Relaxed structures from a DFT study of interstitial H in amorphous In-Ga-Zn oxide (In:Ga:Zn = 4:1:1)

They can include metastable forms and reference structures, such as a clean host or a free molecule. Learned potentials proposed many of the starting structures, and made any amorphous part.

A periodic cell (Ga12HIn48O102Zn12, charge +1), relaxed in r2SCAN:
175
Lattice="13.239 0 0 0 13.239 0 0 0 13.239" pbc="T T T"
O 6.948 5.496 0.207
O 10.632 10.98 0.322
O 11.092 5.066 0.504
O 8.959 7.468 0.474
O 5.842 8.181 0.62
O 1.66 1.96 0.683
O 3.386 10.094 0.728
O 3.943 0.009 0.75
In 0.619 3.87 0.766
O 6.838 11.57 0.816
O 11.788 8.347 0.939
Zn 8.631 1.991 1.038
In 5.387 4.312 1.031
In 3.743 8.039 1.013
O 8.93 0.048 1.141
O 0.454 6.008 1.129
Ga 11.882 6.568 1.08
In 4.79 11.442 1.226
H 2.806 5.543 1.251
In 13.008 0.885 1.371
In 0.194 9.538 1.506
O 3.633 5.851 1.642
O 6.861 2.673 1.748
In 7.342 7.049 1.804
O 4.308 2.793 2.124
O 8.889 5.263 2.135
In 2.843 0.991 2.21
O 12.539 2.834 2.171
Ga 7.76 12.313 2.238
O 1.589 8.281 2.338
In 10.735 11.58 2.278
O 1.186 12.946 2.371
In 10.749 4.209 2.483
O 11.581 0.123 2.694
O 9.402 2.571 2.839
O 6.074 5.454 2.819
Ga 5.788 1.7 2.958
O 11.678 6.124 2.993
O 12.457 10.625 2.97
O 8.919 11.133 3.043
O 1.289 4.457 3.135
O 4.184 8.137 3.079
O 4.899 10.971 3.22
Zn 3.05 3.658 3.296
In 7.702 4.067 3.345
In 0.806 6.48 3.268
O 7.36 8.46 3.378
O 6.863 0.045 3.534
O 4.412 0.543 3.624
In 4.423 6.214 3.961
In 10.776 1.509 4.066
O 2.198 2.022 4.06
In 0.248 12.405 4.132
In 2.499 8.934 4.184
In 0.187 3.036 4.259
In 5.576 9.18 4.282
O 6.612 2.5 4.516
Ga 11.222 7.155 4.459
Ga 5.511 12.155 4.48
O 11.268 3.642 4.562
O 12.991 7.745 4.577
O 10.444 8.835 4.641
In 8.515 9.738 4.554
O 3.964 4.363 4.806
O 2.383 6.822 4.801
O 1.245 10.439 4.811
O 12.725 1.154 4.875
Ga 3.275 0.777 5.14
O 8.232 5.127 5.063
In 12.472 9.72 5.052
O 9.618 0.282 5.229
O 6.682 10.795 5.213
O 5.435 7.297 5.428
O 3.838 9.665 5.621
O 12.093 11.686 5.584
O 1.781 12.997 5.57
In 7.834 1.153 5.664
Zn 5.38 3.391 5.693
O 4.363 12.567 5.915
O 10.734 6.566 6.146
In 9.906 4.576 6.174
Zn 2.769 3.497 6.305
Zn 2.606 11.171 6.252
O 4.053 1.997 6.373
O 0.845 3.103 6.377
In 7.04 6.248 6.407
O 9.127 10.586 6.443
Ga 2.127 6.461 6.633
O 7.937 8.143 6.625
In 10.436 12.216 6.702
In 0.516 0.932 6.787
O 8.787 2.701 6.806
O 0.391 5.864 6.901
Zn 4.542 8.377 7.016
In 9.912 8.647 7.04
O 6.037 4.38 7.139
O 12.08 8.981 7.087
O 6.925 13.14 7.053
Zn 7.204 11.055 7.161
O 3.005 5.032 7.359
Zn 12.295 7.076 7.384
O 11.38 3.857 7.53
Ga 13.184 4.218 7.605
O 2.699 7.883 7.625
In 4.947 0.528 7.657
O 11.952 0.671 7.716
O 8.654 5.33 7.944
O 1.522 11.269 7.893
O 5.714 9.754 8.022
In 10.401 2.131 8.143
O 5.714 6.929 8.071
O 9.568 0.153 8.331
O 1.95 1.048 8.283
In 7.482 3.572 8.481
In 13.053 10.31 8.511
O 11.015 11.019 8.525
In 4.614 5.214 8.635
In 7.067 8.314 8.795
O 6.223 1.742 8.931
O 9.159 8.416 9.096
O 4.197 12.548 9.103
O 11.564 6.869 9.189
O 7.671 11.256 9.167
In 7.746 0.222 9.318
O 0.495 3.954 9.322
Zn 1.905 2.587 9.454
In 2.015 12.556 9.512
In 11.368 12.93 9.528
In 9.706 6.035 9.595
O 8.894 2.475 9.658
In 2.497 7.975 9.701
In 5.007 10.752 9.691
O 0.498 8.706 9.754
O 3.514 3.541 9.927
O 6.159 4.432 9.966
In 9.477 10.343 9.973
O 13.123 11.882 10.133
O 3.491 6.255 10.179
O 3.238 9.786 10.215
O 11.356 1.636 10.483
Zn 5.244 2.679 10.461
Ga 12.258 7.941 10.536
O 10.747 4.447 10.578
O 6.332 8.013 10.791
O 1.341 1.409 10.943
In 12.755 4.693 11.01
Ga 9.972 2.865 11.135
O 10.296 12.028 11.094
O 8.47 5.938 11.205
O 11.183 9.3 11.202
Ga 3.189 4.794 11.288
O 7.572 0.097 11.402
In 6.355 5.972 11.466
O 2.518 12.203 11.496
Ga 12.877 1.542 11.592
O 4.717 1.35 11.684
O 5.449 11.056 11.716
O 12.718 6.665 11.769
Zn 5.727 13.008 11.834
O 8.496 10.077 11.983
In 12.185 11.369 12.032
In 2.463 10.228 12.123
O 1.595 4.825 12.194
In 2.83 0.831 12.346
O 4.683 4.745 12.337
O 12.645 3.145 12.438
In 6.571 9.386 12.371
O 2.55 8.009 12.46
In 8.771 12.143 12.605
Zn 1.203 6.76 12.672
O 12.521 0.146 12.758
O 9.198 3.072 12.77
O 0.498 10.338 12.911
In 10.083 8.99 13.033
In 9.065 5.27 13.125

A periodic cell (Ga12HIn48O102Zn12, charge +1), relaxed in HSE06:
175
Lattice="13.239 0 0 0 13.239 0 0 0 13.239" pbc="T T T"
O 6.965 5.5 0.217
O 10.656 10.978 0.312
O 11.087 5.069 0.523
O 8.981 7.472 0.477
O 5.879 8.219 0.62
O 1.642 1.968 0.693
O 3.427 10.091 0.706
In 0.617 3.862 0.756
O 6.704 11.833 0.76
O 3.829 13.229 0.771
O 11.797 8.329 0.912
Zn 8.638 2.016 1.032
In 5.393 4.338 1.045
In 3.792 8.05 1.016
O 8.957 0.062 1.11
Ga 11.881 6.559 1.111
O 0.446 5.986 1.15
H 2.812 5.575 1.288
In 4.729 11.479 1.289
In 13.01 0.894 1.394
In 0.166 9.533 1.515
O 3.649 5.866 1.66
O 6.858 2.688 1.763
In 7.361 7.072 1.795
O 4.307 2.829 2.129
In 2.816 1.04 2.217
O 12.547 2.85 2.175
O 8.896 5.27 2.152
Ga 7.732 12.389 2.188
In 10.722 11.609 2.255
O 1.544 8.3 2.383
O 1.171 12.983 2.418
In 10.75 4.211 2.494
O 11.554 0.145 2.679
O 9.407 2.583 2.837
O 6.087 5.484 2.815
O 8.875 11.151 2.944
Ga 5.774 1.73 2.971
O 11.662 6.13 3.003
O 12.424 10.635 2.956
O 4.173 8.152 3.086
O 1.278 4.484 3.198
O 4.933 10.974 3.238
Zn 3.044 3.684 3.312
In 7.7 4.086 3.345
In 0.794 6.493 3.289
O 7.362 8.477 3.376
O 6.866 0.064 3.546
O 4.404 0.562 3.596
In 4.433 6.231 3.96
In 10.777 1.517 4.061
O 2.205 2.044 4.08
In 2.488 8.93 4.202
In 0.249 12.402 4.154
In 0.178 3.045 4.259
In 5.579 9.177 4.288
O 6.615 2.516 4.52
Ga 11.197 7.165 4.457
In 8.526 9.79 4.489
Ga 5.547 12.156 4.491
O 11.26 3.637 4.559
O 12.963 7.743 4.594
O 10.421 8.841 4.606
O 3.984 4.387 4.804
O 2.38 6.83 4.809
O 1.224 10.433 4.809
O 12.726 1.163 4.862
In 12.446 9.723 5.035
Ga 3.281 0.772 5.129
O 8.209 5.113 5.083
O 9.625 0.303 5.231
O 6.694 10.777 5.213
O 5.445 7.301 5.423
In 7.843 1.169 5.649
O 3.834 9.665 5.616
O 12.071 11.685 5.562
O 1.778 13.011 5.586
Zn 5.376 3.395 5.705
O 4.373 12.575 5.884
O 10.705 6.567 6.132
In 9.89 4.58 6.179
Zn 2.767 3.488 6.292
Zn 2.583 11.168 6.251
O 4.053 1.984 6.377
O 0.834 3.117 6.372
In 7.024 6.236 6.423
O 9.139 10.582 6.394
Ga 2.134 6.442 6.636
O 7.918 8.107 6.684
In 10.43 12.219 6.694
In 0.502 0.963 6.773
O 8.781 2.702 6.801
O 0.397 5.876 6.946
Zn 4.553 8.382 7.018
In 9.876 8.654 7.036
O 6.926 13.143 6.997
O 12.033 8.989 7.067
O 6.038 4.369 7.161
Zn 7.226 11.046 7.162
O 3.018 5.016 7.357
Zn 12.268 7.082 7.361
O 11.376 3.854 7.512
In 4.977 0.507 7.627
Ga 13.177 4.22 7.609
O 2.71 7.869 7.609
O 11.946 0.689 7.706
O 1.506 11.226 7.901
O 8.654 5.303 7.962
In 10.392 2.133 8.117
O 5.7 6.912 8.077
O 5.721 9.753 8.069
O 9.576 0.166 8.32
O 1.87 1.048 8.307
In 7.478 3.555 8.489
In 13.027 10.3 8.496
O 11.021 11.042 8.507
In 4.609 5.203 8.652
In 7.06 8.292 8.8
O 6.243 1.697 8.928
O 4.133 12.521 9.002
O 9.141 8.463 9.093
O 7.739 11.288 9.13
O 11.517 6.887 9.168
In 7.77 0.207 9.323
O 0.491 3.943 9.32
Zn 1.895 2.577 9.489
In 1.978 12.548 9.484
In 11.378 12.941 9.511
O 8.919 2.49 9.643
In 9.721 5.979 9.596
In 2.464 7.952 9.657
O 0.476 8.688 9.71
In 4.921 10.766 9.679
O 3.522 3.508 9.97
O 6.149 4.396 9.968
In 9.49 10.35 9.966
O 13.113 11.881 10.124
O 3.426 6.228 10.16
O 3.244 9.704 10.258
O 11.364 1.605 10.517
Zn 5.238 2.604 10.466
Ga 12.246 7.924 10.515
O 10.788 4.422 10.556
O 6.377 7.932 10.792
O 1.352 1.396 10.987
In 12.78 4.675 11.009
Ga 9.991 2.861 11.129
O 10.344 12.004 11.078
O 8.505 5.885 11.212
O 11.186 9.279 11.203
Ga 3.206 4.785 11.307
O 7.657 0.103 11.398
O 2.524 12.154 11.444
In 6.401 5.912 11.465
Ga 12.884 1.528 11.621
O 5.509 11.025 11.642
O 4.764 1.258 11.709
O 12.765 6.644 11.713
O 8.496 10.098 12.014
In 12.217 11.374 12.029
Zn 5.862 12.962 11.992
In 2.456 10.198 12.135
O 1.618 4.806 12.22
In 2.855 0.77 12.321
In 6.569 9.353 12.303
O 12.653 3.146 12.434
O 4.702 4.766 12.351
O 2.547 8.001 12.542
In 8.857 12.16 12.582
Zn 1.209 6.735 12.69
O 12.537 0.137 12.788
O 9.209 3.083 12.757
O 0.505 10.343 12.934
In 10.092 8.992 13.023
In 9.075 5.269 13.145

A periodic cell (Ga12HIn48O102Zn12, charge -1), relaxed in r2SCAN:
175
Lattice="13.239 0 0 0 13.239 0 0 0 13.239" pbc="T T T"
O 6.961 5.46 0.257
O 10.601 10.99 0.321
O 8.926 7.487 0.408
O 3.469 9.767 0.451
O 11.082 5.034 0.564
Ga 12.028 6.559 0.602
O 1.702 1.958 0.666
O 5.925 8.152 0.716
In 0.714 3.9 0.772
O 6.768 11.493 0.762
O 3.835 13.09 0.765
O 11.773 8.313 0.981
O 8.89 0.002 1.125
Zn 8.649 1.975 1.096
In 5.335 4.397 1.133
O 0.524 6.03 1.066
In 3.85 7.76 1.137
In 4.685 11.255 1.139
In 13.023 0.921 1.383
In 0.111 9.54 1.6
O 6.911 2.691 1.806
In 7.431 7.029 1.872
O 3.693 5.612 1.969
O 4.354 2.703 2.11
In 2.878 1.011 2.224
O 12.576 2.852 2.165
O 8.941 5.325 2.194
In 10.67 11.696 2.238
Ga 7.675 12.251 2.177
O 1.574 8.306 2.332
O 1.183 13.01 2.422
In 10.83 4.306 2.548
O 11.559 0.194 2.698
O 9.46 2.626 2.838
O 6.221 5.473 2.926
Ga 5.824 1.69 2.974
O 12.36 10.703 3.004
O 8.881 11.116 2.987
Zn 3.089 3.817 3.128
O 1.257 4.453 3.104
O 11.823 6.074 3.138
O 4.148 8.168 3.137
In 0.774 6.476 3.199
O 4.889 10.949 3.163
In 7.771 4.058 3.376
O 7.355 8.461 3.428
O 6.839 0.018 3.467
O 4.421 0.526 3.65
In 4.444 6.184 3.948
In 10.784 1.561 4.105
O 2.253 2.092 4.065
In 0.225 3.042 4.245
In 2.421 8.881 4.243
In 0.245 12.434 4.166
In 5.556 9.182 4.305
Ga 5.477 12.158 4.426
In 8.53 9.754 4.522
O 6.656 2.459 4.558
O 11.286 3.633 4.622
Ga 11.346 7.128 4.555
O 13.078 7.852 4.562
O 10.433 8.778 4.627
O 4 4.304 4.778
O 2.366 6.771 4.789
O 1.23 10.482 4.793
O 12.737 1.17 4.893
In 12.412 9.767 5.024
Ga 3.283 0.812 5.142
O 8.262 5.105 5.126
O 9.611 0.282 5.214
O 6.663 10.809 5.195
O 5.423 7.281 5.448
O 3.816 9.655 5.627
O 1.787 13.045 5.584
Zn 5.404 3.376 5.704
O 12.128 11.724 5.685
In 7.864 1.179 5.754
O 4.359 12.549 5.909
Zn 2.785 3.512 6.192
In 9.944 4.622 6.24
O 10.785 6.59 6.237
Zn 2.629 11.204 6.222
O 4.078 1.988 6.396
O 0.851 3.157 6.372
In 7.021 6.223 6.421
O 9.129 10.55 6.411
Ga 2.132 6.433 6.612
O 7.9 8.115 6.695
In 10.393 12.208 6.703
In 0.534 0.995 6.8
O 8.817 2.718 6.871
O 0.374 5.956 6.962
Zn 4.567 8.36 7.029
In 9.905 8.538 6.971
O 11.991 9.033 7.019
O 6.94 13.116 7.08
O 6.051 4.36 7.166
Zn 7.21 11.015 7.155
O 3.002 4.997 7.348
O 11.408 3.873 7.561
Ga 13.199 4.283 7.606
O 2.747 7.844 7.591
In 4.947 0.504 7.659
O 12.008 0.741 7.79
Zn 12.521 7.299 7.753
O 1.547 11.3 7.871
O 8.69 5.34 8.026
O 5.731 6.903 8.103
O 5.746 9.727 8.051
In 10.439 2.173 8.221
O 9.595 0.187 8.307
O 1.981 1.077 8.289
In 13.014 10.398 8.365
In 7.502 3.587 8.531
O 11.005 11.073 8.512
In 4.596 5.211 8.649
In 7.108 8.274 8.829
O 6.221 1.714 8.942
O 9.239 8.359 9.107
O 7.778 11.231 9.123
O 4.19 12.51 9.092
O 0.324 8.54 9.168
In 7.769 0.197 9.303
O 0.5 3.963 9.322
Zn 1.901 2.605 9.474
O 11.747 6.736 9.461
In 2.003 12.581 9.499
In 11.391 12.94 9.538
In 2.346 7.955 9.634
O 8.863 2.414 9.701
In 9.797 6.06 9.662
In 4.937 10.689 9.697
O 3.526 3.531 9.948
O 6.143 4.399 9.989
In 9.542 10.305 9.952
O 13.138 11.842 10.132
O 3.465 6.279 10.176
O 3.23 9.685 10.238
O 11.345 1.618 10.52
Zn 5.229 2.625 10.468
O 10.74 4.343 10.532
Ga 12.586 8.004 10.734
O 6.395 7.952 10.828
O 1.336 1.368 10.938
In 12.721 4.736 10.979
O 10.308 12.018 11.083
Ga 9.936 2.829 11.174
O 8.504 5.833 11.231
Ga 3.216 4.81 11.289
O 11.359 9.342 11.258
O 7.571 0.068 11.386
In 6.397 5.907 11.504
O 2.53 12.139 11.459
Ga 12.881 1.58 11.612
O 1.203 8.261 11.555
O 4.702 1.276 11.691
O 5.522 10.998 11.667
Zn 5.729 12.941 11.815
O 8.533 10.034 11.947
O 12.438 6.585 11.979
O 1.571 4.859 12.096
In 2.263 10.166 12.054
In 12.184 11.389 12.062
In 2.812 0.756 12.358
O 12.701 3.186 12.443
O 4.688 4.756 12.367
In 6.607 9.327 12.41
In 8.767 12.103 12.57
Zn 1.478 6.75 12.724
O 12.501 0.186 12.774
O 9.192 3.038 12.811
H 3.128 7.086 12.877
In 10.124 8.981 13.026
In 9.071 5.244 13.184
O 0.507 10.611 13.161

A periodic cell (Ga12HIn48O102Zn12, charge -1), relaxed in HSE06:
175
Lattice="13.239 0 0 0 13.239 0 0 0 13.239" pbc="T T T"
O 6.973 5.469 0.263
O 10.626 10.997 0.318
O 8.937 7.5 0.402
O 3.474 9.757 0.445
O 11.076 5.047 0.576
Ga 12.05 6.55 0.567
O 1.693 1.963 0.681
O 5.959 8.195 0.707
O 6.589 11.811 0.717
In 0.722 3.887 0.78
O 3.696 13.045 0.79
O 11.781 8.298 0.946
O 8.91 0.023 1.099
Zn 8.659 2.009 1.089
In 5.348 4.412 1.145
O 0.527 6.013 1.068
In 3.906 7.764 1.127
In 4.607 11.263 1.19
In 13.017 0.927 1.407
In 0.082 9.543 1.598
O 6.911 2.705 1.824
In 7.449 7.05 1.865
O 3.725 5.627 1.972
O 4.356 2.721 2.115
Ga 7.64 12.342 2.131
In 2.854 1.042 2.23
O 12.583 2.863 2.174
O 8.945 5.344 2.204
In 10.649 11.711 2.232
O 1.523 8.319 2.363
O 1.159 13.044 2.467
In 10.834 4.325 2.556
O 11.521 0.211 2.681
O 9.466 2.655 2.835
O 6.236 5.5 2.922
O 8.82 11.13 2.89
Ga 5.813 1.716 2.992
O 12.327 10.703 2.989
Zn 3.089 3.837 3.139
O 1.253 4.474 3.134
O 4.134 8.179 3.129
O 11.815 6.082 3.155
In 0.748 6.488 3.208
O 4.904 10.946 3.175
In 7.774 4.081 3.374
O 7.351 8.477 3.421
O 6.837 0.043 3.489
O 4.41 0.536 3.631
In 4.446 6.197 3.942
In 10.784 1.576 4.094
O 2.256 2.11 4.082
In 0.219 3.051 4.243
In 2.406 8.877 4.246
In 0.241 12.434 4.188
In 5.548 9.177 4.307
Ga 5.491 12.162 4.427
In 8.527 9.799 4.468
O 6.656 2.478 4.564
O 11.284 3.634 4.618
Ga 11.324 7.143 4.555
O 13.051 7.857 4.58
O 10.408 8.792 4.612
O 4.012 4.325 4.78
O 2.355 6.783 4.801
O 1.212 10.48 4.786
O 12.735 1.181 4.88
In 12.393 9.772 5.016
Ga 3.28 0.806 5.136
O 8.249 5.095 5.142
O 9.618 0.314 5.22
O 6.66 10.795 5.185
O 5.425 7.285 5.436
O 3.801 9.644 5.62
O 12.087 11.726 5.644
O 1.776 13.058 5.601
In 7.868 1.197 5.741
Zn 5.395 3.377 5.717
O 4.357 12.551 5.882
Zn 2.782 3.507 6.181
In 9.934 4.635 6.25
O 10.756 6.601 6.228
Zn 2.607 11.198 6.221
O 4.074 1.973 6.4
O 0.84 3.168 6.369
In 7.003 6.216 6.417
O 9.122 10.555 6.37
Ga 2.139 6.423 6.624
O 7.891 8.083 6.722
In 10.377 12.212 6.696
In 0.513 1.024 6.788
O 8.806 2.722 6.868
O 0.383 5.959 6.997
Zn 4.566 8.365 7.037
In 9.878 8.55 6.959
O 11.96 9.042 7.012
O 6.938 13.124 7.027
O 6.059 4.352 7.179
Zn 7.214 11.014 7.15
O 3.018 4.984 7.347
O 11.403 3.869 7.547
In 4.976 0.484 7.63
Ga 13.191 4.284 7.613
O 2.758 7.823 7.611
Zn 12.502 7.307 7.743
O 11.992 0.761 7.777
O 1.516 11.264 7.869
O 8.7 5.319 8.048
O 5.721 6.885 8.094
O 5.754 9.727 8.09
In 10.422 2.173 8.191
O 9.594 0.194 8.303
O 1.897 1.073 8.314
In 12.992 10.378 8.374
In 7.503 3.578 8.536
O 11.007 11.093 8.495
In 4.6 5.195 8.657
In 7.098 8.248 8.819
O 6.237 1.671 8.943
O 4.135 12.481 8.992
O 9.211 8.413 9.096
O 7.807 11.273 9.101
O 0.327 8.536 9.173
In 7.782 0.192 9.321
O 0.501 3.965 9.325
O 11.696 6.79 9.446
Zn 1.889 2.592 9.509
In 1.978 12.562 9.465
In 11.402 12.953 9.518
In 2.35 7.935 9.641
O 8.89 2.434 9.688
In 9.812 6.019 9.669
In 4.903 10.724 9.698
In 9.535 10.324 9.934
O 3.539 3.478 9.988
O 6.137 4.359 9.986
O 13.127 11.847 10.12
O 3.444 6.236 10.167
O 3.27 9.629 10.264
Zn 5.228 2.535 10.485
O 10.789 4.33 10.522
O 11.356 1.59 10.559
Ga 12.582 7.992 10.726
O 6.439 7.864 10.814
O 1.348 1.36 10.987
In 12.755 4.695 11.003
O 10.36 11.992 11.06
Ga 9.96 2.834 11.166
O 8.534 5.785 11.238
Ga 3.242 4.78 11.303
O 11.373 9.333 11.271
O 7.659 0.077 11.398
O 2.522 12.097 11.406
In 6.434 5.839 11.497
O 1.218 8.236 11.546
Ga 12.89 1.554 11.648
O 5.586 10.957 11.621
O 4.761 1.177 11.744
O 12.467 6.553 11.952
In 2.271 10.137 12.046
O 8.534 10.064 11.977
O 1.6 4.834 12.117
In 12.219 11.379 12.05
Zn 5.888 12.891 12.071
In 2.84 0.699 12.335
In 6.612 9.275 12.328
O 4.713 4.747 12.379
O 12.713 3.171 12.461
In 8.877 12.133 12.547
Zn 1.499 6.73 12.725
O 12.517 0.163 12.808
O 9.204 3.057 12.795
H 3.17 7.086 12.884
In 10.131 8.992 13.018
In 9.078 5.251 13.201
O 0.518 10.577 13.151

A periodic cell (Ga12HIn48O102Zn12, charge +1), relaxed in r2SCAN:
175
Lattice="13.239 0 0 0 13.239 0 0 0 13.239" pbc="T T T"
O 6.694 5.505 0.006
O 10.649 11.008 0.316
O 10.989 5.102 0.44
O 8.842 7.52 0.418
O 5.823 8.19 0.613
O 1.68 1.977 0.699
O 3.4 9.977 0.701
In 0.714 3.906 0.784
O 3.913 13.216 0.773
O 6.759 11.432 0.853
Zn 8.558 2.019 1.025
Ga 11.84 6.565 1.028
In 3.728 7.905 1.042
O 11.732 8.355 0.961
O 8.823 0.065 1.082
O 0.403 6.011 1.129
In 5.271 4.444 1.181
In 4.706 11.389 1.302
In 13.003 0.932 1.381
In 0.169 9.511 1.512
O 6.841 2.718 1.786
O 3.66 5.845 1.752
In 7.301 7.102 1.81
O 8.798 5.266 2.032
In 2.857 1.029 2.245
O 4.314 2.771 2.217
O 12.547 2.878 2.158
Ga 7.721 12.275 2.19
O 1.612 8.283 2.308
In 10.751 11.587 2.28
In 10.728 4.219 2.409
O 1.183 12.994 2.381
O 11.54 0.162 2.656
O 9.4 2.594 2.807
O 6.162 5.515 2.873
Ga 5.796 1.704 2.987
O 11.599 6.121 2.951
O 12.471 10.641 2.964
O 8.922 11.143 3.008
O 4.191 8.216 3.112
O 1.26 4.47 3.163
In 0.862 6.492 3.238
Zn 3.034 3.728 3.293
O 4.772 10.962 3.302
In 7.718 4.071 3.352
O 7.338 8.494 3.405
O 6.829 0.026 3.474
O 4.406 0.536 3.668
In 4.397 6.246 3.897
In 10.762 1.53 4.055
O 2.198 2.061 4.098
In 0.263 12.418 4.133
In 2.516 8.966 4.18
In 0.164 3.058 4.269
Ga 11.221 7.155 4.424
In 5.566 9.183 4.372
O 11.247 3.651 4.543
O 12.981 7.762 4.483
In 8.519 9.772 4.537
Ga 5.482 12.178 4.473
O 6.631 2.486 4.555
O 10.445 8.842 4.654
O 3.973 4.397 4.821
O 1.256 10.457 4.807
O 12.717 1.164 4.865
O 2.379 6.873 4.866
In 12.492 9.723 5.046
O 8.265 5.143 5.058
O 9.617 0.298 5.231
Ga 3.268 0.8 5.163
O 6.683 10.831 5.198
O 5.407 7.27 5.466
O 12.082 11.693 5.544
O 1.781 13.005 5.579
In 7.854 1.179 5.718
Zn 5.383 3.414 5.699
O 3.808 9.626 5.712
O 4.353 12.562 5.945
O 10.771 6.581 6.137
In 9.936 4.586 6.166
Zn 2.777 3.519 6.278
Zn 2.628 11.178 6.267
O 4.066 2.008 6.393
O 0.851 3.118 6.392
In 7.053 6.262 6.403
O 9.144 10.605 6.427
O 7.949 8.168 6.608
Ga 2.179 6.472 6.701
In 10.46 12.228 6.7
In 0.527 0.957 6.777
O 8.813 2.722 6.832
O 0.431 5.881 6.92
In 9.947 8.656 6.986
Zn 4.545 8.358 7.091
O 12.133 8.981 7.082
Zn 7.223 11.073 7.14
O 6.945 13.134 7.077
O 6.067 4.385 7.157
O 3.022 5.005 7.414
Zn 12.321 7.08 7.399
O 11.403 3.875 7.532
Ga 13.205 4.241 7.625
In 4.947 0.509 7.652
O 11.976 0.698 7.721
O 8.685 5.349 7.942
O 2.823 7.732 7.875
O 1.544 11.253 7.9
O 5.727 9.791 7.994
In 10.427 2.151 8.167
O 5.812 6.925 8.15
O 9.601 0.16 8.331
O 1.956 1.026 8.287
In 7.518 3.608 8.505
O 11.073 11.024 8.514
In 4.657 5.217 8.642
In 13.111 10.258 8.556
In 7.139 8.412 8.747
O 6.253 1.741 8.889
O 9.237 8.415 9.053
O 11.647 6.851 9.222
O 7.731 11.222 9.151
O 4.245 12.566 9.157
In 7.771 0.199 9.299
O 0.497 3.971 9.348
Zn 1.871 2.57 9.434
In 2.047 12.534 9.506
In 11.427 12.935 9.516
In 9.757 6.076 9.569
O 8.895 2.468 9.663
In 5.043 10.73 9.709
O 0.581 8.669 9.821
O 3.516 3.51 9.865
O 6.158 4.425 10.03
In 2.636 7.873 9.975
In 9.543 10.338 9.961
O 13.159 11.866 10.146
O 3.273 9.785 10.227
Zn 5.237 2.59 10.319
O 11.361 1.651 10.494
O 3.887 6.179 10.495
O 10.735 4.449 10.557
Ga 12.307 7.949 10.577
O 6.372 8.233 10.755
O 1.343 1.436 10.962
In 12.73 4.719 11.037
Ga 9.96 2.879 11.141
O 10.341 12.05 11.074
O 8.484 6.03 11.158
O 11.199 9.307 11.207
Ga 3.181 4.641 11.301
In 6.389 6.181 11.276
O 7.545 0.104 11.376
O 2.507 12.198 11.501
Ga 12.877 1.583 11.611
O 4.683 1.412 11.728
O 5.438 11.113 11.719
O 12.672 6.682 11.849
Zn 5.697 13.038 11.847
O 8.52 10.133 11.978
In 12.216 11.387 12.048
O 1.565 4.861 12.113
In 2.47 10.225 12.124
O 2.535 7.972 12.312
In 2.779 0.797 12.384
H 4.482 2.919 12.441
O 12.666 3.176 12.48
In 6.585 9.505 12.47
O 4.277 3.878 12.617
In 8.82 12.188 12.55
O 9.138 3.091 12.75
Zn 1.203 6.744 12.726
O 12.553 0.167 12.764
O 0.509 10.324 12.926
In 10.063 9.01 13.032
In 8.93 5.289 13.09
